Relaxed point defects in Al5As3Se3 (Cm)

Each is one defect in a periodic cell, named by the atoms that it adds and removes. Nearby atoms may have rearranged, and its site needn't be the most stable one. Unless it was free, the lattice is the bulk crystal's, which may come from another functional.

One interstitial As atom (Al25As16Se15, charge -3), relaxed in r2SCAN+rVV10:
56
Lattice="-9.086 0 6.4508 -7.9332 -5.9111 -6.4264 7.9332 -5.9111 6.4264" pbc="T T T"
Se -7.989 -5.908 -4.076
Al -5.677 -6.019 -3.217
As -4.074 -9.376 -1.703
Se -9.326 -7.53 -0.783
As -5.396 -6.007 -0.819
As -12.24 -5.902 -0.813
Se -2.281 -4.022 -0.803
Se -9.028 -4.066 -0.727
Se -1.798 -7.73 -0.587
Al -6.959 -7.699 -0.115
Al -6.645 -4.078 -0.117
Al -3.227 -1.881 -0.101
Al -2.717 -9.953 0.08
As -13.762 -7.917 2.102
Se -3.476 -5.926 2.278
As -6.838 -3.96 2.335
As -0.142 -3.95 2.348
As -3.459 -1.966 2.337
As -3.4 -9.839 2.42
As 0.071 -7.926 2.43
As -6.892 -7.813 2.39
As -13.632 -4.011 2.38
Se -10.313 -5.992 2.506
Al -8.063 -1.986 3.102
Al -7.999 -9.826 3.218
Al -4.596 -7.861 3.192
Al -4.552 -3.956 3.248
Al -11.329 -3.945 3.215
Al -4.607 -11.818 3.265
Al -1.126 -9.864 3.305
Al 2.328 -7.936 3.275
Al -1.219 -5.995 3.261
Al 2.101 -3.988 3.285
Al -1.204 -1.935 3.271
Al -11.589 -8.059 3.414
Al -8.031 -5.877 3.385
Se -7.901 -1.986 5.501
Se -4.667 -7.926 5.621
As -1.091 -6.236 5.595
Se -4.287 -3.954 5.603
Se -7.933 -9.88 5.658
Se 2.342 -7.849 5.678
As 6.24 -6.093 5.705
As -7.481 -5.74 5.72
Se 0.986 -4.057 5.815
Al -5.558 -1.946 6.157
Al -5.648 -10.017 6.339
Al -9.016 -4.005 6.326
Al -1.644 -3.995 6.283
Al -2.379 -7.997 6.418
Al -8.647 -7.693 6.449
Se -5.813 -6.001 8.744
As -2.286 -3.905 8.724
As -2.456 -7.785 8.847
Se 1.059 -5.902 8.775
Al -3.811 -5.388 10.037

One interstitial As atom (Al25As16Se15, charge +2, atomic moments summing to 0.5 μB), loosely relaxed in r2SCAN+rVV10:
56
Lattice="-9.086 0 6.4508 -7.9332 -5.9111 -6.4264 7.9332 -5.9111 6.4264" pbc="T T T"
Se -7.941 -5.875 -4.002
Al -12.517 -5.873 -3.043
Al -5.723 -5.873 -2.962
Se -9.062 -7.778 -0.705
Se -2.28 -7.801 -0.714
As -12.171 -5.882 -0.654
Se -9.057 -3.971 -0.706
Se -2.278 -3.948 -0.709
As -5.371 -5.877 -0.612
Al -3.339 -9.927 -0.05
Al -3.34 -1.822 -0.051
Al 0.013 -7.916 0.044
Al -6.714 -7.764 -0.042
Al -6.709 -3.985 -0.045
Al 0.016 -3.833 0.045
As -3.414 -9.842 2.406
As -6.839 -7.867 2.427
Se -10.289 -5.873 2.354
Se -3.409 -5.872 2.394
As -6.838 -3.879 2.423
As -3.414 -1.903 2.405
As -13.656 -7.821 2.514
As -0.018 -7.847 2.467
As -13.654 -3.927 2.514
As -0.02 -3.901 2.469
Al -4.542 -7.851 3.202
Al -8.014 -5.872 3.188
Al -4.541 -3.891 3.201
Al -7.957 -9.841 3.297
Al -1.145 -9.838 3.299
Al -11.351 -7.829 3.311
Al 2.267 -7.841 3.304
Al -11.351 -3.919 3.314
Al 2.264 -3.905 3.308
Al -7.956 -1.906 3.295
Al -1.146 -1.91 3.301
Al -1.178 -5.875 3.369
As -5.611 -5.884 5.467
Se -4.454 -8.189 5.645
As -8.05 -5.876 5.62
Se -4.463 -3.576 5.649
Se -7.978 -9.909 5.724
Se 2.247 -7.782 5.711
As -0.921 -5.876 5.742
As 5.927 -5.875 5.715
Se 2.247 -3.966 5.715
Se -7.98 -1.84 5.722
Al -5.702 -10.09 6.519
Al -2.116 -7.793 6.46
Al -2.119 -3.959 6.458
Al -5.704 -1.669 6.519
Se -5.717 -5.872 8.841
Se 1.102 -5.873 8.839
As -2.31 -7.846 8.89
As -2.309 -3.903 8.889
Al -3.456 -5.874 9.809

One interstitial As atom (Al25As16Se15, charge -2, atomic moments summing to 0.5 μB), loosely relaxed in r2SCAN+rVV10:
56
Lattice="-9.086 0 6.4508 -7.9332 -5.9111 -6.4264 7.9332 -5.9111 6.4264" pbc="T T T"
Se -7.993 -5.898 -4.095
Al -5.715 -5.961 -3.154
Al -12.546 -5.922 -3.109
Se -9.325 -7.508 -0.814
As -5.413 -5.923 -0.772
Se -2.293 -3.985 -0.8
As -12.282 -5.903 -0.744
Se -9.025 -4.032 -0.726
Se -1.969 -7.628 -0.607
Al -6.966 -7.632 -0.117
Al -6.65 -3.981 -0.092
Al -3.247 -1.854 -0.1
Al -2.695 -9.842 0.158
As -13.771 -7.937 2.329
Se -3.494 -5.904 2.314
As -0.133 -3.961 2.345
As -3.466 -1.952 2.342
As 0.021 -7.913 2.384
As -6.896 -7.785 2.375
As -13.66 -4 2.379
As -6.844 -3.918 2.366
As -3.422 -9.835 2.463
Se -10.339 -6.037 2.501
Al -7.966 -9.81 3.2
Al 2.304 -7.903 3.212
Al -4.614 -7.837 3.207
Al -11.372 -4.004 3.225
Al -8.021 -1.953 3.191
Al -1.199 -1.938 3.24
Al -1.126 -9.856 3.303
Al -1.232 -5.977 3.258
Al -4.562 -3.93 3.283
Al -11.536 -8.194 3.441
Al -8.061 -5.855 3.354
Al 2.073 -4.035 3.379
As 4.107 -4.102 4.593
Se -7.977 -9.822 5.635
Se -4.665 -7.899 5.631
Se 2.332 -7.777 5.634
As -1.027 -6.182 5.597
Se -4.303 -3.939 5.644
Se -7.912 -1.934 5.607
As 6.219 -6.043 5.669
As -7.532 -5.728 5.685
Se 1.118 -3.981 5.775
Al -1.632 -3.952 6.242
Al -5.683 -9.986 6.346
Al -9.032 -3.989 6.333
Al -5.556 -1.956 6.322
Al -2.363 -7.945 6.366
Al -8.765 -7.641 6.397
Se -5.823 -6.049 8.581
As -2.23 -3.965 8.666
As -2.407 -7.875 8.825
Se 1.074 -5.899 8.782
Al -3.581 -5.782 9.726

One interstitial Al atom (Al26As15Se15, charge +3), relaxed in r2SCAN+rVV10:
56
Lattice="-9.086 0 6.4508 -7.9332 -5.9111 -6.4264 7.9332 -5.9111 6.4264" pbc="T T T"
Se -7.944 -5.945 -4.094
Al -5.72 -5.946 -3.074
Se -9.061 -7.919 -0.767
Se -2.306 -7.85 -0.754
As -12.543 -5.945 -0.794
Se -9.063 -3.975 -0.765
Se -2.305 -4.043 -0.752
As -5.361 -5.948 -0.715
Al -3.362 -9.971 -0.096
Al -3.364 -1.921 -0.095
Al -6.619 -7.82 -0.001
Al -10.291 -5.947 0.006
Al -6.619 -4.076 -0.001
As -3.455 -9.862 2.374
As -13.682 -7.926 2.444
As -6.839 -7.933 2.429
As -0.054 -7.903 2.414
Se -3.44 -5.945 2.363
As -13.682 -3.966 2.444
As -6.838 -3.959 2.429
As -0.053 -3.987 2.414
As -3.455 -2.027 2.375
Se -10.229 -5.946 2.465
Al -1.166 -9.913 3.139
Al -1.166 -1.977 3.138
Al -4.579 -0.033 3.191
Al -7.964 -9.904 3.292
Al -11.424 -8.008 3.305
Al -4.552 -7.887 3.265
Al 2.226 -7.882 3.272
Al -4.551 -4.002 3.266
Al 2.226 -4.009 3.273
Al -11.425 -3.884 3.308
Al -7.964 -1.987 3.29
Al -7.86 -5.945 3.406
Al -1.217 -5.944 3.359
Se -8.001 -9.959 5.71
Se 2.2 -7.854 5.692
Se -4.595 -7.822 5.686
As -0.879 -5.948 5.733
As 5.906 -5.947 5.738
Se -4.593 -4.07 5.688
Se 2.203 -4.042 5.693
Se -7.999 -1.933 5.707
As -7.742 -5.946 5.77
Al -5.709 -9.824 6.441
Al -9.051 -7.844 6.392
Al -2.299 -7.734 6.434
Al -2.295 -4.158 6.432
Al -9.05 -4.046 6.391
Al -5.708 -2.067 6.44
Se -5.729 -5.946 8.818
Se 1.077 -5.946 8.809
As -2.315 -7.889 8.865
As -2.314 -4.003 8.864
Al -3.502 -5.945 9.829

One interstitial Al atom (Al26As15Se15, charge +2, atomic moments summing to 0.2 μB), loosely relaxed in r2SCAN+rVV10:
56
Lattice="-9.086 0 6.4508 -7.9332 -5.9111 -6.4264 7.9332 -5.9111 6.4264" pbc="T T T"
Se -7.948 -5.946 -4.089
Al -5.724 -5.951 -3.077
Se -9.071 -7.938 -0.762
Se -2.31 -7.853 -0.777
As -12.532 -5.938 -0.79
Se -9.078 -3.978 -0.753
As -5.376 -5.942 -0.714
Se -2.321 -4.033 -0.744
Al -3.358 -9.962 -0.087
Al -3.367 -1.916 -0.087
Al -6.637 -7.813 0
Al -10.289 -5.979 -0.032
Al -6.639 -4.071 0.002
As -3.453 -9.865 2.38
As -13.671 -7.918 2.446
As -6.844 -7.92 2.433
As -0.054 -7.912 2.418
Se -10.231 -5.936 2.433
Se -3.452 -5.946 2.375
As -6.839 -3.972 2.43
As -0.056 -3.993 2.407
As -3.442 -2.01 2.389
As -13.665 -3.973 2.451
Al -1.17 -9.923 3.156
Al -1.154 -1.979 3.16
Al -4.58 -0.022 3.207
Al -7.957 -9.901 3.288
Al -11.4 -7.997 3.273
Al -4.557 -7.901 3.271
Al 2.23 -7.893 3.275
Al -4.548 -3.989 3.258
Al 2.221 -3.994 3.27
Al -11.406 -3.872 3.317
Al -7.967 -2.004 3.283
Al -7.886 -5.94 3.407
Al -1.216 -5.949 3.353
Se -8.006 -9.934 5.706
Se 2.203 -7.856 5.695
Se -4.578 -7.846 5.695
As -0.859 -5.948 5.721
As 5.899 -5.941 5.734
Se -4.581 -4.041 5.681
Se 2.212 -4.027 5.69
Se -7.996 -1.968 5.703
As -7.738 -5.953 5.769
Al -5.711 -9.841 6.442
Al -9.066 -7.833 6.397
Al -2.278 -7.712 6.441
Al -2.287 -4.183 6.428
Al -9.063 -4.069 6.387
Al -5.697 -2.043 6.448
Se 1.069 -5.956 8.809
Se -5.74 -5.943 8.829
As -2.317 -7.88 8.864
As -2.31 -4.009 8.86
Al -3.504 -5.949 9.822

Se in place of one As atom (Al25As14Se16, charge +1), relaxed in r2SCAN+rVV10:
55
Lattice="-9.086 0 6.4508 -7.9332 -5.9111 -6.4264 7.9332 -5.9111 6.4264" pbc="T T T"
Se -7.99 -5.911 -4.064
Al -5.731 -5.911 -3.209
Al -12.533 -5.911 -3.083
Se -9.114 -7.837 -0.765
Se -2.306 -7.829 -0.772
Se -5.598 -5.915 -0.779
Se -9.113 -3.986 -0.763
Se -2.305 -3.995 -0.77
As -12.242 -5.914 -0.712
Al -3.326 -9.937 -0.069
Al -3.327 -1.888 -0.068
Al -6.82 -7.883 -0.033
Al -6.817 -3.942 -0.035
Se -3.457 -5.911 2.342
As -3.448 -9.857 2.391
As -13.649 -7.883 2.412
As -6.841 -7.869 2.404
As -0.045 -7.869 2.374
Se -10.254 -5.911 2.367
As -6.841 -3.954 2.403
As -0.045 -3.954 2.373
As -13.647 -3.94 2.412
As -3.447 -1.966 2.392
Al -1.163 -9.84 3.236
Al 2.234 -7.87 3.225
Al 2.234 -3.954 3.226
Al -1.163 -1.982 3.234
Al -7.965 -9.869 3.251
Al -11.355 -7.877 3.262
Al -4.548 -7.872 3.255
Al -1.205 -5.911 3.327
Al -4.549 -3.95 3.256
Al -11.354 -3.945 3.263
Al -7.965 -1.954 3.251
Al -8.016 -5.911 3.353
Se 2.256 -7.868 5.65
Se -7.975 -9.886 5.67
Se -4.578 -7.842 5.672
As -7.7 -5.915 5.716
As -0.901 -5.914 5.696
As 5.91 -5.914 5.699
Se -4.576 -3.982 5.674
Se 2.256 -3.957 5.652
Se -7.977 -1.939 5.67
Al -5.631 -9.945 6.356
Al -9.035 -7.787 6.359
Al -2.237 -7.779 6.36
Al -9.034 -4.04 6.357
Al -2.234 -4.045 6.359
Al -5.633 -1.88 6.357
As -2.315 -7.874 8.822
Se -5.722 -5.912 8.811
Se 1.09 -5.912 8.783
As -2.316 -3.947 8.822
Al -3.465 -5.911 9.781

Se in place of one Al atom (Al24As15Se16, charge +3), loosely relaxed in r2SCAN+rVV10:
55
Lattice="-9.086 0 6.4508 -7.9332 -5.9111 -6.4264 7.9332 -5.9111 6.4264" pbc="T T T"
Se -7.968 -5.899 -4.135
Al -5.715 -5.966 -3.255
As -13.003 -5.814 -0.964
As -5.456 -6.132 -0.863
Se -8.971 -3.976 -0.785
Se -9.161 -7.767 -0.737
Se -2.88 -7.396 -0.701
Se -2.36 -3.892 -0.74
Al -3.443 -9.777 -0.108
Al -3.27 -1.72 -0.064
Al -6.829 -7.957 -0.043
Se -0.119 -7.901 0.03
Al -6.59 -4.077 -0.028
Al -0.068 -4.096 -0.024
Se -3.468 -5.875 2.336
As -3.424 -9.804 2.37
As -6.835 -7.951 2.425
As -13.659 -7.938 2.363
Se -10.292 -5.891 2.387
As -6.831 -4.067 2.433
As -0.048 -3.912 2.41
As -3.417 -1.945 2.397
As -0.062 -7.798 2.477
As -13.614 -3.927 2.501
Al -7.855 -10.024 3.177
Al -1.145 -9.883 3.226
Al -4.545 -7.848 3.247
Al -7.948 -2.045 3.188
Al -11.437 -7.806 3.334
Al 2.308 -7.835 3.266
Al -8.05 -6.027 3.35
Al 2.231 -3.989 3.252
Al -11.316 -3.894 3.309
Al -4.549 -3.926 3.254
Al -1.142 -1.924 3.264
Al -1.271 -5.793 3.369
Se -7.325 -10.601 5.521
Se -8.059 -2.102 5.621
Se 2.292 -7.866 5.686
Se -4.423 -7.674 5.668
As -0.873 -5.826 5.713
As 5.961 -5.697 5.722
Se 2.165 -4.102 5.668
Se -4.554 -3.986 5.671
As -7.798 -6.036 5.815
Al -2.078 -7.762 6.379
Al -2.216 -3.976 6.448
Al -5.781 -2.067 6.381
Al -5.39 -9.611 6.565
Se 1.064 -6.053 8.529
As -2.301 -7.843 8.827
Se -5.685 -5.909 8.799
As -2.281 -3.874 8.942
Al 3.279 -5.883 9.481
Al -3.431 -5.863 9.801

Se in place of one Al atom (Al24As15Se16, charge +1), relaxed in r2SCAN+rVV10:
55
Lattice="-9.086 0 6.4508 -7.9332 -5.9111 -6.4264 7.9332 -5.9111 6.4264" pbc="T T T"
Se -8.321 -5.914 -4.288
Se -5.695 -5.913 -3.168
Al -12.543 -5.913 -3.075
Se -9.102 -7.826 -0.78
Se -9.102 -4.005 -0.78
Se -2.285 -7.841 -0.737
As -12.228 -5.913 -0.697
As -5.352 -5.913 -0.726
Se -2.282 -3.987 -0.734
Al -6.771 -7.831 -0.102
Al -6.773 -3.996 -0.098
Al -3.354 -1.887 -0.05
Al -3.355 -9.941 -0.05
As -3.514 -9.834 2.403
As -13.533 -8.004 2.411
As -6.862 -7.853 2.366
As -0.06 -7.896 2.391
Se -10.257 -5.913 2.372
Se -3.469 -5.911 2.361
As -6.868 -3.97 2.371
As -0.057 -3.931 2.394
As -13.534 -3.824 2.413
As -3.512 -1.993 2.402
Al -7.951 -9.859 3.237
Al -1.229 -9.873 3.221
Al -7.95 -1.96 3.24
Al -1.227 -1.954 3.22
Al -11.275 -7.886 3.317
Al -4.598 -7.856 3.262
Al 2.204 -7.84 3.27
Al -8.012 -5.914 3.345
Al -1.202 -5.912 3.323
Al -4.601 -3.968 3.264
Al 2.206 -3.983 3.278
Al -11.273 -3.939 3.319
Se -7.973 -9.892 5.664
Se -4.581 -7.84 5.689
Se 2.232 -7.832 5.675
As -7.7 -5.914 5.713
As -0.915 -5.917 5.691
As 5.882 -5.915 5.694
Se -4.581 -3.988 5.691
Se 2.23 -4 5.682
Se -7.973 -1.931 5.666
Al -5.632 -9.949 6.334
Al -2.223 -7.807 6.345
Al -2.222 -4.024 6.344
Al -5.632 -1.877 6.335
Al -9.013 -7.791 6.385
Al -9.01 -4.034 6.387
As -2.304 -7.867 8.816
Se -5.737 -5.909 8.798
Se 1.091 -5.91 8.785
As -2.305 -3.959 8.814
Al -3.472 -5.912 9.766

Se in place of one Al atom (Al24As15Se16, charge +2, atomic moments summing to 0.6 μB), loosely relaxed in r2SCAN+rVV10:
55
Lattice="-9.086 0 6.4508 -7.9332 -5.9111 -6.4264 7.9332 -5.9111 6.4264" pbc="T T T"
Se -7.965 -5.886 -4.132
Al -5.744 -5.932 -3.126
As -12.994 -5.801 -0.964
Se -2.651 -7.682 -0.798
As -5.473 -5.96 -0.755
Se -9.112 -3.948 -0.802
Se -9.178 -7.765 -0.744
Se -2.36 -3.991 -0.742
Al -3.416 -9.869 -0.153
Al -6.814 -7.818 -0.071
Al -6.757 -4.067 -0.056
Al -3.304 -1.832 -0.065
Al -0.06 -4.074 -0.03
As -3.428 -9.82 2.335
Se -3.456 -5.887 2.317
As -13.666 -7.887 2.388
As -6.85 -7.931 2.411
Se -10.275 -5.925 2.395
As -6.86 -4.045 2.427
As -0.047 -3.896 2.408
As -3.417 -1.971 2.399
As 0 -7.777 2.544
As -13.63 -3.917 2.515
Al -7.853 -10.015 3.138
Al -1.154 -9.866 3.203
Al -4.553 -7.859 3.205
Al -4.569 -3.945 3.235
Al -7.962 -2.035 3.197
Al -11.401 -7.886 3.303
Al 2.331 -7.821 3.34
Al -11.326 -3.939 3.305
Al 2.233 -3.948 3.263
Al -1.146 -1.91 3.263
Al -8.038 -6.006 3.376
Al -1.263 -5.79 3.359
Se -7.321 -10.605 5.488
Se -4.49 -7.658 5.638
Se -8.077 -2.06 5.629
Se 2.252 -7.857 5.737
As -0.89 -5.841 5.704
As 5.927 -5.829 5.714
Se -4.564 -3.959 5.663
Se 2.146 -4.023 5.669
As -7.669 -5.911 5.818
Al -2.156 -7.741 6.363
Al -2.217 -3.982 6.412
Al -5.797 -2.038 6.402
Al -5.436 -9.592 6.574
Se -8.91 -7.843 6.572
Se 1.074 -6.055 8.526
As -2.316 -7.877 8.817
Se -5.697 -5.893 8.826
As -2.276 -3.938 8.889
Al 3.293 -5.896 9.479
Al -3.435 -5.903 9.796

As in place of one Al atom (Al24As16Se15, charge +2), relaxed in r2SCAN+rVV10:
55
Lattice="-9.086 0 6.4508 -7.9332 -5.9111 -6.4264 7.9332 -5.9111 6.4264" pbc="T T T"
Se -7.994 -5.912 -4.227
Al -12.556 -5.911 -3.093
As -5.716 -5.912 -3.116
Se -9.093 -7.815 -0.786
Se -9.093 -4.016 -0.783
Se -2.294 -7.827 -0.744
As -12.221 -5.914 -0.719
As -5.397 -5.917 -0.739
Se -2.293 -3.997 -0.74
Al -3.343 -9.927 -0.052
Al -6.775 -7.858 -0.068
Al -6.773 -3.97 -0.069
Al -3.346 -1.895 -0.051
As -3.461 -9.855 2.401
As -13.635 -7.885 2.402
As -6.847 -7.873 2.385
As -0.051 -7.873 2.372
Se -10.238 -5.913 2.364
Se -3.491 -5.912 2.355
As -6.846 -3.953 2.384
As -0.049 -3.952 2.372
As -13.635 -3.941 2.401
As -3.461 -1.967 2.401
Al -7.982 -9.86 3.227
Al -1.173 -9.842 3.224
Al -7.984 -1.967 3.227
Al -1.172 -1.982 3.222
Al -4.578 -7.878 3.273
Al -11.316 -7.848 3.308
Al 2.198 -7.844 3.277
Al -7.985 -5.912 3.349
Al -1.217 -5.912 3.319
Al -11.317 -3.979 3.312
Al 2.199 -3.982 3.276
Al -4.577 -3.945 3.273
Se -7.999 -9.896 5.652
Se -4.6 -7.855 5.7
Se 2.238 -7.822 5.679
As -7.678 -5.915 5.717
As -0.94 -5.915 5.691
As 5.9 -5.913 5.741
Se -4.601 -3.97 5.701
Se 2.243 -4.003 5.679
Se -8.001 -1.93 5.651
Al -5.66 -9.974 6.291
Al -2.242 -7.813 6.345
Al -2.242 -4.016 6.343
Al -5.661 -1.852 6.293
Al -9.015 -7.783 6.362
Al -9.013 -4.043 6.363
As -2.352 -7.89 8.815
Se -5.712 -5.914 8.828
Se 1.063 -5.914 8.771
As -2.35 -3.938 8.813
Al -3.448 -5.913 9.802

Al in place of one Se atom (Al26As15Se14, charge +1), loosely relaxed in r2SCAN+rVV10:
55
Lattice="-9.086 0 6.4508 -7.9332 -5.9111 -6.4264 7.9332 -5.9111 6.4264" pbc="T T T"
Al -7.623 -5.948 -5.883
Al -6.015 -5.935 -3.608
Al -12.575 -5.916 -3.106
As -5.725 -5.926 -1.169
Se -2.303 -7.845 -0.729
As -12.231 -5.921 -0.74
Se -2.305 -4.004 -0.725
Se -9.141 -7.844 -0.635
Se -9.151 -3.976 -0.629
Al -6.789 -7.789 -0.087
Al -6.792 -4.059 -0.093
Al -3.359 -9.88 0.043
Al -3.364 -1.965 0.038
Al 0.004 -7.777 0.064
Al 0.007 -4.08 0.067
Se -3.431 -5.913 2.334
As -13.636 -7.902 2.382
As -6.812 -7.839 2.404
Se -10.237 -5.917 2.431
As -13.652 -3.951 2.384
As -6.804 -4.001 2.398
As -3.443 -9.865 2.467
As -0.093 -8.095 2.504
As -0.09 -3.725 2.505
As -3.428 -1.956 2.461
Al -7.961 -1.996 3.147
Al -7.959 -9.847 3.155
Al -11.384 -7.856 3.295
Al -4.53 -7.862 3.276
Al 2.232 -7.919 3.264
Al -11.395 -3.985 3.299
Al -4.521 -3.958 3.272
Al 2.236 -3.924 3.267
Al -1.192 -10.358 3.393
Al -7.995 -5.92 3.428
Al -1.19 -5.911 3.356
Al -1.166 -1.42 3.379
Se -7.909 -9.832 5.629
Se -7.901 -2.029 5.621
Se 2.263 -7.87 5.698
Se -4.582 -7.784 5.689
As -0.889 -5.915 5.727
Se -4.573 -4.058 5.684
Se 2.268 -3.98 5.704
As -7.72 -5.93 5.83
As 5.909 -5.927 5.827
Al -5.512 -9.909 6.387
Al -2.238 -7.773 6.372
Al -2.228 -4.049 6.368
Al -5.504 -1.938 6.386
Se 1.063 -5.922 8.756
As -2.343 -7.899 8.857
As -2.337 -3.939 8.856
Se -5.687 -5.923 8.951
Al -3.389 -5.919 9.825

Al in place of one Se atom (Al26As15Se14, charge +3), loosely relaxed in r2SCAN+rVV10:
55
Lattice="-9.086 0 6.4508 -7.9332 -5.9111 -6.4264 7.9332 -5.9111 6.4264" pbc="T T T"
Se -7.963 -5.935 -4.11
Al -12.462 -5.914 -3.067
Al -5.731 -5.917 -3.125
Se -9.089 -7.845 -0.791
Se -2.266 -7.837 -0.766
Se -9.158 -4.046 -0.791
Se -2.303 -4.036 -0.755
As -5.376 -5.974 -0.738
As -12.262 -5.879 -0.692
Al -3.247 -9.929 -0.05
Al -6.793 -7.808 -0.035
Al -3.075 -1.9 0.024
Al -6.976 -4.435 0.064
Se -3.454 -5.95 2.315
As -0.024 -3.963 2.349
As -3.43 -9.871 2.382
As -13.621 -7.859 2.386
As -6.831 -7.907 2.4
As -0.013 -7.92 2.383
Se -10.255 -5.923 2.367
As -6.836 -4.002 2.425
As -3.441 -1.997 2.42
As -13.708 -3.873 2.527
Al 2.279 -3.946 3.105
Al -7.95 -9.874 3.219
Al -1.14 -9.894 3.203
Al -1.191 -5.952 3.167
Al -4.532 -4.008 3.245
Al -7.972 -2.033 3.226
Al -1.12 -1.984 3.211
Al -11.344 -7.889 3.258
Al -4.545 -7.898 3.258
Al -11.391 -3.977 3.27
Al -8.029 -5.968 3.378
Al 2.195 -7.769 3.476
Se -7.978 -9.947 5.643
As -1.054 -5.97 5.592
As 5.927 -5.91 5.624
Se 2.289 -4.014 5.595
Se -7.948 -1.938 5.629
Se -4.592 -7.829 5.679
As -7.674 -5.928 5.729
Se -4.538 -4.009 5.662
Al 1.357 -6.366 5.95
Al -9.006 -4.042 6.334
Al -5.603 -1.895 6.343
Al -5.666 -9.909 6.437
Al -2.286 -7.909 6.39
Al -8.985 -7.827 6.358
Al -2.216 -3.967 6.379
Se 1.159 -5.997 8.666
As -2.312 -7.919 8.821
Se -5.726 -5.951 8.795
As -2.294 -3.968 8.812
Al -3.463 -5.936 9.695

Al in place of one Se atom (Al26As15Se14, charge -1), loosely relaxed in r2SCAN+rVV10:
55
Lattice="-9.086 0 6.4508 -7.9332 -5.9111 -6.4264 7.9332 -5.9111 6.4264" pbc="T T T"
Se -7.975 -5.946 -4.037
Al -12.503 -5.936 -3.058
Al -5.721 -5.853 -3.057
Se -2.351 -7.783 -0.845
Se -9.288 -4.162 -0.76
Se -9.043 -7.927 -0.721
As -12.289 -5.93 -0.687
As -5.482 -5.797 -0.68
Se -2.406 -3.81 -0.736
Al -3.305 -9.908 -0.118
Al -6.704 -7.747 -0.049
Al -6.924 -3.901 -0.048
Al -3.589 -1.604 -0.042
As -0.089 -7.953 2.282
As -3.461 -9.873 2.363
As -6.835 -7.889 2.417
As -13.668 -7.832 2.397
Se -10.266 -5.877 2.413
Se -3.425 -5.927 2.389
As -6.869 -4.016 2.448
As -0.032 -3.972 2.398
As -13.695 -3.871 2.441
As -3.4 -1.959 2.433
Al -11.371 -7.875 3.195
Al -4.556 -3.938 3.229
Al 2.286 -3.946 3.183
Al -7.934 -9.885 3.258
Al -1.188 -9.893 3.254
Al -4.547 -7.892 3.258
Al 2.168 -7.735 3.267
Al -1.145 -5.992 3.272
Al -11.42 -3.911 3.315
Al -7.968 -2.03 3.286
Al -1.143 -1.996 3.287
Al -8.014 -5.937 3.404
Se 2.275 -3.958 5.622
Se -7.97 -9.889 5.662
Se -4.573 -7.846 5.676
Al 1.827 -7.522 5.749
As -0.778 -6.108 5.665
As 5.981 -5.852 5.7
Se -4.466 -4.017 5.654
Se -7.968 -1.977 5.702
As -7.803 -5.909 5.77
Al -9.113 -7.818 6.317
Al -5.641 -9.939 6.415
Al -2.223 -7.93 6.364
Al -2.089 -4.135 6.365
Al -9.155 -4.02 6.375
Al -5.618 -1.938 6.365
Se -5.663 -5.839 8.675
As -2.314 -7.88 8.833
Se 1.099 -5.966 8.818
As -2.277 -3.962 8.809
Al -3.48 -5.894 9.784

Al in place of one Se atom (Al26As15Se14, charge -3), loosely relaxed in r2SCAN+rVV10:
55
Lattice="-9.086 0 6.4508 -7.9332 -5.9111 -6.4264 7.9332 -5.9111 6.4264" pbc="T T T"
Al -8.013 -5.912 -5.159
Al -6.309 -5.912 -3.254
Al -12.471 -5.918 -3.084
As -5.468 -5.925 -0.87
Se -9.07 -7.868 -0.794
Se -9.065 -3.978 -0.793
Se -2.259 -7.886 -0.741
As -12.256 -5.92 -0.693
Se -2.265 -3.966 -0.742
Al -6.767 -7.755 -0.095
Al -6.765 -4.091 -0.095
Al -3.361 -9.943 0.011
Al -3.365 -1.909 0.011
As -6.847 -7.858 2.386
Se -10.294 -5.92 2.426
Se -3.455 -5.918 2.423
As -6.847 -3.984 2.386
As -3.383 -9.855 2.454
As -0.092 -7.93 2.464
As -13.696 -7.832 2.471
As -13.693 -3.99 2.471
As -0.09 -3.898 2.458
As -3.388 -1.986 2.453
Al -0.905 -10.316 3.082
Al -0.913 -1.517 3.081
Al -7.951 -9.847 3.234
Al 2.218 -7.896 3.224
Al 2.219 -3.926 3.225
Al -7.95 -1.994 3.233
Al -11.422 -7.905 3.283
Al -4.561 -7.913 3.26
Al -8.032 -5.92 3.348
Al -1.15 -5.914 3.346
Al -11.42 -3.933 3.283
Al -4.563 -3.928 3.263
Se -7.931 -9.85 5.657
Se -4.548 -7.86 5.692
Se 2.254 -7.877 5.672
As -7.735 -5.922 5.715
As -0.921 -5.922 5.733
As 5.848 -5.931 5.658
Se -4.552 -3.978 5.696
Se 2.255 -3.968 5.672
Se -7.935 -1.99 5.657
Al -2.181 -7.849 6.348
Al -2.184 -3.997 6.348
Al -5.594 -9.946 6.456
Al -9.023 -7.787 6.478
Al -9.025 -4.055 6.473
Al -5.598 -1.89 6.457
As -2.307 -7.895 8.826
Se -5.767 -5.91 8.795
Se 1.106 -5.919 8.837
As -2.312 -3.948 8.827
Al -3.499 -5.924 9.722
